Relaxed structures: C2/m Zn2V2O7(021) on P-4m2 InGaSb2(100) [zincblende (110)]

2 cells of Zn2V2O7(021) on 3 of InGaSb2(100), with [11-2] along [011]; the film is strained by +3.7% and −0.7% in the plane and −1.8% along its normal. The learned potential PET-MAD placed the film on the substrate, for up to three pairs of terminations. DFT then relaxed up to 6 Å on each side of the interface, with the rest of the substrate held and the rest of the film rigid, and the same atoms of each slab alone.

The interface (15 Ga, 15 In, 84 O, 30 Sb, 24 V and 24 Zn atoms), relaxed in r2SCAN+rVV10:
192
Lattice="4.4447 6.3882 0 -8.8893 6.3882 0 0 0 53.76" pbc="T T F"
Sb -2.229 4.46 6.694
Sb 2.215 4.46 6.694
Sb -2.229 10.848 6.694
In -4.452 5.939 7.445
In -0.007 5.939 7.445
In -4.452 12.327 7.445
Sb 0.003 1.752 9.136
Ga -2.217 3.246 9.076
Ga 2.228 3.246 9.076
Sb -4.441 8.14 9.136
Sb 0.003 8.14 9.136
Ga -2.217 9.634 9.076
In 0 0 11.354
Sb -2.222 4.681 11.354
Sb 2.222 4.681 11.354
In -4.445 6.388 11.354
In 0 6.388 11.354
Sb -2.222 11.069 11.354
Sb 0 1.708 13.576
Ga -2.222 3.194 13.576
Ga 2.222 3.194 13.576
Sb -4.445 8.096 13.576
Sb 0 8.096 13.576
Ga -2.222 9.582 13.576
In 0 0 15.799
Sb -2.222 4.681 15.799
Sb 2.222 4.681 15.799
In -4.445 6.388 15.799
In 0 6.388 15.799
Sb -2.222 11.069 15.799
Sb 0 1.708 18.021
Ga -2.222 3.194 18.021
Ga 2.222 3.194 18.021
Sb -4.445 8.096 18.021
Sb 0 8.096 18.021
Ga -2.222 9.582 18.021
In 0 0 20.243
Sb -2.222 4.681 20.243
Sb 2.222 4.681 20.243
In -4.445 6.388 20.243
In 0 6.388 20.243
Sb -2.222 11.069 20.243
Ga -2.215 3.129 22.391
Ga -6.616 9.55 22.371
Sb 0.052 1.706 22.483
Sb -4.44 8.034 22.542
Sb -0.037 8.097 22.495
Ga -2.258 9.615 22.527
Sb 2.353 4.881 24.366
Sb -2.255 4.681 24.527
In -0.001 6.322 24.683
In -4.508 6.314 24.81
In 0.116 0.179 24.855
Sb -2.278 11.005 24.858
Ga -6.381 9.72 26.424
Ga -2.319 3.201 26.695
Ga -2.219 9.176 26.893
Sb 0.172 2.07 26.965
Sb 0.111 7.844 27.027
Sb -4.576 7.949 27.105
O 3.22 4.675 27.646
O -3.13 4.524 27.849
O -2.055 9.441 28.895
O -3.322 11.88 29.06
O -1.141 5.316 29.23
Zn 0.632 1.034 29.319
V 3.161 4.862 29.309
Zn -1.207 7.426 29.306
V -3.23 5.099 29.428
O 1.49 4.389 29.575
O -5.041 5.287 29.637
O 3.185 6.506 29.804
O -3.025 6.833 29.817
V -2.158 10.919 29.794
Zn -4.737 7.959 29.862
O -0.571 2.607 29.962
V -0.153 4.255 30.123
Zn -2.379 1.738 30.197
O -4.906 10.019 30.228
O -2.902 3.816 30.518
O -6.667 7.595 30.62
O 0.158 7.605 30.721
O -2.471 10.678 31.472
O -0.187 4.691 31.733
O -4.505 8.106 32.029
O -2.229 1.782 32.195
Zn -4.548 10.218 32.209
V -6.755 7.773 32.349
V -0.173 7.73 32.436
Zn -2.611 3.81 32.515
O 0.399 1.097 32.625
O 3.022 5.421 32.609
O -1.888 7.403 32.599
O -3.793 5.418 32.658
O -6.617 9.359 32.884
V -3.551 7.049 33.023
V 3.22 7.064 33.048
O -0.065 9.333 32.97
Zn -5.801 4.537 33.095
Zn 1.141 4.606 33.138
O -6.13 6.556 33.417
O 0.552 6.608 33.497
O -1.242 3.872 33.886
O -3.464 10.26 33.886
O -3.749 7.278 34.688
O 2.918 7.278 34.688
O -5.618 4.573 35.138
O 1.049 4.573 35.138
Zn -5.904 6.609 35.482
Zn 0.763 6.609 35.482
V -1.393 4.111 35.554
V -3.615 10.5 35.554
O -7.155 8.177 35.703
O -0.488 8.177 35.703
O -3.081 3.767 35.848
O -5.304 10.155 35.848
O -7.9 5.749 35.998
O -1.233 5.749 35.998
V 1.895 3.427 36.145
V -0.327 9.816 36.145
Zn -0.26 0.931 36.219
Zn -2.482 7.319 36.219
O -0.542 2.97 36.562
O -2.764 9.358 36.562
O -4.633 6.653 37.01
O 2.034 6.653 37.01
O -4.918 3.671 37.812
O 1.749 3.672 37.812
O -0.119 0.966 38.261
O -2.342 7.355 38.261
Zn -0.405 3.002 38.605
Zn -2.628 9.391 38.605
V -4.784 6.893 38.678
V 1.883 6.893 38.678
O -1.657 4.57 38.827
O -3.879 10.958 38.827
O -6.472 6.548 38.971
O 0.195 6.548 38.971
O -2.401 2.142 39.121
O -4.624 8.53 39.121
Zn -3.651 3.712 39.343
V -8.163 6.209 39.269
V -1.496 6.209 39.269
Zn -5.874 10.101 39.343
O -3.933 5.751 39.686
O 2.734 5.751 39.686
O 0.866 3.046 40.133
O -1.357 9.434 40.133
O -8.309 6.453 40.935
O -1.642 6.453 40.935
O -3.405 3.742 41.372
O -5.627 10.131 41.372
Zn -3.812 5.745 41.737
Zn 2.855 5.745 41.737
V 0.638 3.26 41.792
V -1.585 9.648 41.792
O -5.026 7.359 41.864
O 1.641 7.359 41.864
O -5.816 4.89 42.229
O 0.851 4.89 42.229
O -1 2.894 42.275
O -3.223 9.283 42.275
V -2.739 2.538 42.412
V -4.961 8.926 42.412
Zn -7.21 6.381 42.584
Zn -0.543 6.381 42.584
O -7.271 8.524 42.679
O -0.604 8.524 42.679
O -2.534 5.902 43.243
O -4.756 12.29 43.243
O -2.927 2.667 44.152
O -5.15 9.055 44.152
O -6.706 6.635 44.535
O -0.039 6.635 44.535
Zn -7.056 8.556 44.712
Zn -0.389 8.556 44.712
V -2.822 5.814 44.943
V 3.845 5.814 44.943
O -4.388 5.21 45.123
O 2.279 5.21 45.123
Zn -1.283 2.771 45.213
O 0.537 3.423 45.236
Zn -3.506 9.159 45.213
O -1.685 9.812 45.236
O -0.613 0.981 45.576
O -1.586 4.749 45.626
V -6.223 5.252 45.558
V 0.444 5.252 45.558
O -2.836 7.37 45.576
O -3.808 11.137 45.626
O -6.146 5.715 47.057
O 0.521 5.715 47.057

The strained slab of C2/m Zn2V2O7(021) alone (84 O, 24 V and 24 Zn atoms), relaxed in r2SCAN+rVV10:
132
Lattice="4.4447 6.3882 0 -8.8893 6.3882 0 0 0 33.6" pbc="T T F"
O -5.567 10.965 7.131
O -3.418 4.66 7.219
V 3.321 5.001 8.646
O -1.277 5.599 8.62
O -2.125 9.398 8.638
O -3.507 11.957 8.613
V -3.322 5.144 8.712
O -0.349 2.817 8.871
O 1.466 4.852 9.005
O 3.169 6.774 9.014
O -3.361 6.976 9.008
Zn -1.532 7.589 9.025
Zn 0.561 1.089 9.085
O -5.152 5.261 9.156
V -0.136 4.459 9.327
V -2.24 10.936 9.292
Zn -2.342 1.892 9.495
Zn -4.744 8.13 9.528
O -5.014 10.062 9.692
O -2.86 3.782 9.751
O -6.646 7.691 10.076
O 0.117 7.681 10.08
O -0.34 4.539 11.023
O -2.536 10.811 10.993
O -2.231 1.822 11.538
O -4.535 8.222 11.577
Zn -4.522 10.362 11.637
Zn -2.405 3.957 11.723
V -6.806 7.798 11.827
V -0.097 7.839 11.802
O 0.342 1.003 11.942
O 2.933 5.425 12.013
O -3.702 5.521 12.001
O -1.852 7.549 11.958
O 0.012 9.428 12.337
V -3.487 7.142 12.442
V 3.152 7.067 12.442
O -6.8 9.353 12.394
Zn -5.725 4.599 12.507
Zn 0.949 4.619 12.508
O -6.147 6.597 12.874
O 0.556 6.64 12.86
O -1.221 3.909 13.299
O -3.443 10.297 13.299
O -3.728 7.315 14.101
O 2.939 7.315 14.101
O -5.597 4.61 14.55
O 1.07 4.61 14.55
Zn -5.883 6.646 14.894
Zn 0.784 6.646 14.894
V -1.372 4.148 14.967
V -3.595 10.537 14.967
O -7.134 8.214 15.116
O -0.467 8.214 15.116
O -3.061 3.803 15.26
O -5.283 10.192 15.26
O -7.879 5.786 15.41
O -1.212 5.786 15.41
Zn -0.239 0.968 15.632
V -4.751 3.464 15.558
V 1.916 3.464 15.558
Zn -2.462 7.356 15.632
O -0.521 3.006 15.975
O -2.744 9.395 15.975
O -4.612 6.69 16.422
O 2.055 6.69 16.422
O -4.897 3.708 17.224
O 1.77 3.708 17.224
O -0.099 1.003 17.674
O -2.321 7.391 17.674
Zn -0.385 3.039 18.018
Zn -2.607 9.428 18.018
V -4.763 6.93 18.09
V 1.904 6.93 18.09
O -1.636 4.607 18.239
O -3.858 10.995 18.239
O -6.452 6.585 18.384
O 0.215 6.585 18.384
O -2.381 2.179 18.534
O -4.603 8.567 18.534
V -8.142 6.245 18.681
V -1.475 6.245 18.681
Zn -3.631 3.749 18.755
Zn -5.853 10.137 18.755
O -3.912 5.788 19.098
O 2.755 5.788 19.098
O 0.886 3.083 19.546
O -1.336 9.471 19.546
O -8.288 6.49 20.348
O -1.621 6.49 20.348
O -3.384 3.779 20.784
O -5.607 10.168 20.784
Zn -3.791 5.782 21.15
Zn 2.876 5.782 21.15
V 0.659 3.297 21.204
V -1.564 9.685 21.204
O -5.005 7.396 21.277
O 1.661 7.396 21.277
O -5.795 4.926 21.641
O 0.872 4.927 21.641
O -0.979 2.931 21.688
O -3.202 9.319 21.688
V -2.718 2.575 21.825
V -4.94 8.963 21.825
Zn -7.189 6.418 21.997
Zn -0.522 6.418 21.997
O -7.251 8.561 22.092
O -0.584 8.561 22.092
O -2.513 5.939 22.655
O -4.736 12.327 22.655
O -2.907 2.704 23.565
O -5.129 9.092 23.565
O -6.686 6.672 23.947
O -0.019 6.672 23.947
Zn -7.035 8.593 24.124
Zn -0.368 8.593 24.124
V -2.801 5.851 24.356
V 3.866 5.851 24.356
O -4.367 5.247 24.536
O 2.3 5.247 24.536
Zn -1.263 2.808 24.626
O 0.558 3.46 24.649
Zn -3.485 9.196 24.626
O -1.665 9.848 24.649
O -0.593 1.018 24.988
O -1.565 4.786 25.039
V -6.203 5.289 24.97
V 0.464 5.289 24.97
O -2.815 7.406 24.988
O -3.787 11.174 25.039
O -6.126 5.752 26.469
O 0.541 5.752 26.469

The interface (15 Ga, 15 In, 84 O, 30 Sb, 24 V and 24 Zn atoms), relaxed in r2SCAN+rVV10:
192
Lattice="4.4447 6.3882 0 -8.8893 6.3882 0 0 0 53.76" pbc="T T F"
Sb -0.003 1.559 6.59
Sb -4.447 7.947 6.59
Sb -0.003 7.947 6.59
Ga -2.225 2.757 7.451
Ga -6.67 9.146 7.451
Ga -2.225 9.146 7.451
In 0.003 0.08 9.023
In -4.442 6.468 9.023
In 0.003 6.468 9.023
Sb -2.223 4.736 9.183
Sb 2.222 4.736 9.183
Sb -2.223 11.124 9.183
Sb 0 1.708 11.351
Ga -2.222 3.194 11.351
Ga 2.222 3.194 11.351
Sb -4.445 8.096 11.351
Sb 0 8.096 11.351
Ga -2.222 9.582 11.351
In 0 0 13.573
Sb -2.222 4.681 13.573
Sb 2.222 4.681 13.573
In -4.445 6.388 13.573
In 0 6.388 13.573
Sb -2.222 11.069 13.573
Sb 0 1.708 15.796
Ga -2.222 3.194 15.796
Ga 2.222 3.194 15.796
Sb -4.445 8.096 15.796
Sb 0 8.096 15.796
Ga -2.222 9.582 15.796
In 0 0 18.018
Sb -2.222 4.681 18.018
Sb 2.222 4.681 18.018
In -4.445 6.388 18.018
In 0 6.388 18.018
Sb -2.222 11.069 18.018
Sb 0 1.708 20.24
Ga -2.222 3.194 20.24
Ga 2.222 3.194 20.24
Sb -4.445 8.096 20.24
Sb 0 8.096 20.24
Ga -2.222 9.582 20.24
In 0.001 6.347 22.424
In -8.833 6.387 22.421
Sb -2.266 4.699 22.457
Sb 2.272 4.702 22.452
In -4.483 6.434 22.53
Sb -2.215 11.021 22.515
Sb 0.064 1.896 24.479
Ga -2.257 3.168 24.646
Sb -0.032 8.091 24.611
Ga 2.304 3.325 24.739
Sb -4.479 8.06 24.848
Ga -2.262 9.538 24.77
In -8.654 6.359 26.398
In -0.073 6.246 26.677
In -4.468 6.016 26.822
Sb 2.367 4.863 26.913
Sb -2.163 4.413 26.973
Sb -2.329 10.857 27.081
O -7.609 7.785 27.756
O -1.047 7.652 28.045
O -4.14 6.107 29.092
O -5.439 8.53 29.21
O 1.081 8.398 29.348
O -0.726 1.065 29.401
V 0.994 1.515 29.373
Zn -3.417 4.143 29.372
Zn -6.007 10.427 29.394
V -0.971 8.179 29.608
O 1.018 3.146 29.934
O 1.701 5.65 29.893
O -0.785 9.948 29.915
V -4.299 7.574 29.979
O -2.764 8.388 29.973
Zn -2.48 10.999 29.992
V 2.14 7.293 30.116
Zn -0.085 4.789 30.3
O -7.137 6.638 30.313
O -0.59 6.847 30.644
O -4.42 10.687 30.712
O -2.013 4.251 30.783
O -4.712 7.309 31.632
O 2.234 7.633 31.742
O -2.248 11.134 32.145
O 0.031 4.807 32.291
Zn -6.721 6.869 32.296
V -2.343 4.37 32.501
V -4.48 10.826 32.45
Zn -0.361 6.829 32.631
O 0.869 2.072 32.718
O -4.058 4.037 32.668
O 2.664 4.172 32.719
O -1.527 8.452 32.778
O -2.253 5.97 33.05
O -4.321 12.394 33.022
V 1.056 3.717 33.146
V -1.273 10.084 33.122
Zn -1.008 1.258 33.24
Zn -3.544 7.572 33.207
O -3.884 9.59 33.512
O -1.639 3.242 33.574
O -5.639 6.915 33.983
O 1.028 6.915 33.983
O 0.743 3.933 34.785
O -1.479 10.322 34.785
O -1.126 1.228 35.234
O -3.348 7.616 35.234
Zn -1.412 3.264 35.578
Zn -3.634 9.652 35.578
V -5.79 7.154 35.651
V 0.877 7.154 35.651
O -2.663 4.832 35.8
O -4.885 11.22 35.8
O -7.479 6.81 35.944
O -0.812 6.81 35.944
O -5.63 8.792 36.094
O 1.037 8.792 36.094
V -2.502 6.47 36.242
V 4.165 6.47 36.242
Zn -4.658 3.974 36.316
Zn 2.009 3.974 36.316
O -4.939 6.013 36.659
O 1.727 6.013 36.659
O -0.141 3.308 37.106
O -2.363 9.696 37.106
O -0.426 0.326 37.908
O -2.648 6.715 37.908
O -4.517 4.009 38.358
O 2.15 4.009 38.358
Zn -4.803 6.045 38.702
Zn 1.864 6.045 38.702
V -0.292 3.547 38.774
V -2.515 9.936 38.774
O -6.054 7.613 38.923
O 0.613 7.613 38.923
O -1.98 3.203 39.068
O -4.203 9.591 39.068
O -6.799 5.185 39.218
O -0.132 5.185 39.218
V -3.671 2.863 39.365
Zn -8.049 6.755 39.439
Zn -1.382 6.755 39.439
V -5.893 9.252 39.365
O 0.559 2.406 39.782
O -1.664 8.794 39.782
O -3.532 6.089 40.23
O 3.135 6.089 40.23
O -3.817 3.108 41.032
O -6.039 9.496 41.032
O -7.803 6.785 41.468
O -1.136 6.785 41.468
Zn 0.68 2.4 41.834
Zn -1.542 8.789 41.834
V -3.76 6.303 41.888
V 2.907 6.303 41.888
O -0.534 4.014 41.961
O -2.757 10.403 41.961
O -1.324 1.544 42.325
O -3.546 7.933 42.325
O -5.398 5.937 42.372
O 1.269 5.938 42.372
V -7.136 5.581 42.509
V -0.469 5.581 42.509
Zn -2.718 3.035 42.681
Zn -4.941 9.424 42.681
O -2.78 5.179 42.776
O -5.002 11.567 42.776
O -6.932 8.945 43.339
O -0.265 8.945 43.339
O -7.325 5.71 44.249
O -0.658 5.71 44.249
O -2.215 3.29 44.631
O -4.437 9.678 44.631
Zn -2.564 5.211 44.808
Zn -4.786 11.599 44.808
V 1.67 2.468 45.04
V -0.552 8.857 45.04
O 0.104 1.865 45.22
O -2.118 8.253 45.22
Zn -5.681 5.814 45.31
Zn 0.986 5.814 45.31
O -3.86 6.466 45.332
O 2.806 6.467 45.332
V -1.732 1.907 45.654
O -5.011 4.024 45.672
O 1.656 4.024 45.672
O -5.983 7.792 45.723
O 0.684 7.792 45.723
V -3.954 8.295 45.654
O -1.655 2.37 47.153
O -3.877 8.758 47.153
